Relaxed point defects in AlP (Pbam)

Each is one defect in a periodic cell, named by the atoms that it adds and removes. Nearby atoms may have rearranged, and its site needn't be the most stable one. Unless it was free, the lattice is the bulk crystal's, which may come from another functional.

One Al vacancy (Al31P32), relaxed in r2SCAN:
63
Lattice="-6.3668 0 7.7228 -6.3668 0 -7.7228 -12.7335 -13.5652 0" pbc="T T T"
P -16.19 -9.184 -5.791
P -9.29 -4.376 -5.794
P -16.226 -12.456 -3.874
Al -18.651 -12.305 -3.898
Al -15.456 -7.985 -3.868
P -12.445 -5.713 -3.861
Al -10.017 -5.601 -3.863
P -9.267 -1.038 -3.851
P -13.033 -7.872 -3.838
Al -6.844 -1.116 -3.819
Al -15.28 -11.332 -1.97
P -12.451 -2.321 -1.955
Al -3.756 -2.171 -1.959
P -19.393 -11.184 -1.913
P -16.194 -9.151 -1.929
Al -12.196 -9.077 -1.918
Al -18.553 -8.983 -1.932
Al -13.299 -4.58 -1.926
Al -6.948 -4.598 -1.931
P -9.307 -4.392 -1.933
P -6.105 -2.395 -1.942
Al -10.064 -2.162 -1.893
Al -21.768 -11.423 -1.834
P -12.974 -11.27 -1.841
P -22.775 -12.564 0
Al -18.612 -12.362 0
P -16.198 -12.399 0
Al -15.448 -7.97 0
Al -9.113 -7.991 0
P -19.418 -7.857 0
P -13.03 -7.875 0
P -12.445 -5.717 0
P -6.079 -5.712 0
Al -16.384 -5.591 0
Al -10.021 -5.601 0
Al -13.344 -1.452 0
Al -6.791 -1.186 0
P -9.184 -1.038 0
P -2.938 -0.993 0
Al -21.768 -11.423 1.834
P -12.974 -11.27 1.841
P -19.393 -11.184 1.913
P -16.194 -9.151 1.929
Al -12.196 -9.077 1.918
Al -18.553 -8.983 1.932
Al -13.299 -4.58 1.926
Al -6.948 -4.598 1.931
P -9.307 -4.392 1.933
P -6.105 -2.395 1.942
Al -10.064 -2.162 1.893
Al -15.28 -11.332 1.97
P -12.451 -2.321 1.955
Al -3.756 -2.171 1.959
P -13.033 -7.872 3.838
Al -6.844 -1.116 3.819
P -16.226 -12.456 3.874
Al -18.651 -12.305 3.898
Al -15.456 -7.985 3.868
P -12.445 -5.713 3.861
Al -10.017 -5.601 3.863
P -9.267 -1.038 3.851
P -16.19 -9.184 5.791
P -9.29 -4.376 5.794
